Relaxed structures from a DFT study of the gas-phase abstraction NbF5 + SiCl3 → NbF4 + SiCl3F

They can include metastable forms and fragments. Learned potentials proposed many of the starting structures.

The products' complex (3 Cl, 5 F, 1 Nb and 1 Si atoms, doublet), relaxed in ωB97X-D3(BJ):
10
pbc="F F F"
Nb -0.17 -1.809 -0.297
F -0.169 0.611 -0.71
F -1.93 -1.367 0.144
F 0.87 -1.719 -1.842
F 0.886 -1.054 1.076
F -0.362 -3.67 -0.231
Cl -0.552 3.479 -0.782
Si 0.143 1.891 0.225
Cl 2.124 2.001 0.47
Cl -0.839 1.637 1.947

The reactants' complex (3 Cl, 5 F, 1 Nb and 1 Si atoms, doublet), relaxed in ωB97X-D3(BJ):
10
pbc="F F F"
Nb 0.141 -0.045 1.544
F 1.108 -0.315 3.066
F -0.955 -1.551 1.58
F 0.929 1.525 0.929
F 1.166 -0.948 0.248
F -1.297 0.961 2.146
Cl 1.472 0.905 -2.483
Si -0.052 -0.406 -2.258
Cl -1.354 0.366 -0.808
Cl -1.156 -0.493 -3.965
